Relaxed point defects in GaAlLi2O4 (R-3m)

Each is one defect in a periodic cell, named by the atoms that it adds and removes. Nearby atoms may have rearranged, and its site needn't be the most stable one. Unless it was free, the lattice is the bulk crystal's, which may come from another functional.

One Ga vacancy (Al16Ga15Li32O64, net moment 1 μB), relaxed in r2SCAN:
127
Lattice="11.408 0 0 -17.1119 9.8796 0 5.704 3.2932 9.5367" pbc="T T T"
Ga 4.302 2.484 0.004
Ga 7.123 2.451 0.006
Ga -8.559 4.948 0.008
Ga -5.723 4.943 0.006
Ga -2.866 4.932 0.012
Ga -0.007 4.912 0.024
Ga -9.988 7.406 0.023
Ga -1.453 7.417 0.024
Ga -7.098 7.505 0.017
Ga -11.402 9.872 0.008
Ga -8.457 9.859 0.017
O 0.317 0.955 1.128
O 5.714 1.648 1.117
O 2.88 1.662 1.071
O 8.618 1.658 1.092
O -1.414 4.028 1.073
O 1.383 3.996 1.082
O -4.277 4.117 1.092
O 4.285 4.124 1.117
O -8.605 6.529 1.112
O -5.663 6.634 1.092
O -2.922 6.64 1.073
O -0.041 6.562 1.12
O -10.056 9.042 1.112
O -12.959 9.079 1.082
O -4.718 9.676 1.128
O -7.324 8.944 1.222
Li 2.88 3.338 2.409
Li 5.722 3.303 2.435
Li 8.589 3.251 2.407
Li -4.298 5.813 2.407
Li -1.419 5.766 2.444
Li 1.443 5.793 2.434
Li 4.262 5.78 2.42
Li -8.605 8.204 2.409
Li 0.034 8.232 2.434
Li -5.875 8.294 2.382
Li -7.162 10.524 2.382
Li -12.781 10.704 2.409
Li -9.975 10.679 2.42
Li 0.002 3.439 2.491
Li -2.724 8.161 2.491
Li 1.708 0.986 2.589
O 10.008 2.469 3.749
O -2.834 4.95 3.744
O -4.265 7.432 3.749
O 1.437 2.472 3.763
O 4.284 2.473 3.782
O 7.136 2.473 3.763
O 0.008 4.944 3.755
O 2.852 4.939 3.763
O 5.71 4.943 3.763
O -7.127 7.407 3.779
O -1.418 7.414 3.755
O 1.426 7.41 3.771
O -11.408 9.879 3.763
O -8.557 9.883 3.779
O -5.712 9.875 3.798
O -2.844 9.888 3.763
Al 5.716 1.652 4.784
Al 8.558 1.652 4.773
Al -1.421 4.117 4.764
Al 1.437 4.119 4.779
Al 4.289 4.123 4.784
Al 7.143 4.124 4.765
Al -2.849 6.59 4.764
Al 0.006 6.59 4.777
Al 2.859 6.585 4.775
Al 5.71 6.585 4.773
Al -9.979 9.063 4.775
Al -7.13 9.056 4.78
Al -4.281 9.057 4.77
Al -1.418 9.064 4.779
Al -5.705 11.522 4.77
Al -2.826 11.541 4.825
O 8.58 3.301 5.749
O 7.149 5.78 5.749
O 2.849 3.302 5.779
O 5.716 3.3 5.781
O 11.417 3.296 5.769
O -1.416 5.768 5.763
O 1.424 5.762 5.774
O 4.277 5.767 5.772
O -5.699 8.225 5.793
O -2.845 8.239 5.769
O -0.002 8.232 5.774
O 2.855 8.234 5.781
O -9.979 10.699 5.772
O -7.134 10.71 5.793
O -4.269 10.708 5.781
O -1.419 10.695 5.779
Li 10.013 2.485 7.09
Li 0.014 4.934 7.131
Li 2.837 4.887 7.109
Li 8.583 4.955 7.059
Li -4.249 7.428 7.09
Li -1.424 7.424 7.131
Li 1.416 7.403 7.123
Li 4.257 7.414 7.079
Li -8.562 9.859 7.079
Li -5.698 9.883 7.142
Li -0.053 9.893 7.109
Li 12.87 2.475 7.154
Li 7.008 2.557 7.226
Li 5.719 4.789 7.226
Li -2.829 9.908 7.154
Li 4.393 2.536 7.271
O 7.298 4.213 8.277
O 10.047 4.128 8.426
O 4.193 4.16 8.379
O 2.8 6.619 8.403
O 8.598 6.636 8.426
O 1.428 8.995 8.403
O -0.005 11.43 8.379
O -2.883 11.508 8.445
O 12.839 4.106 8.474
O 5.693 6.516 8.486
O 0.001 6.587 8.452
O -4.314 9.031 8.462
O 4.256 9.043 8.472
O -1.432 9.065 8.474
O -5.744 11.507 8.462
O -8.622 11.551 8.486
Ga 8.541 3.37 9.402
Ga 4.182 5.734 9.357
Ga 7.189 5.711 9.402
Ga 1.353 10.634 9.357
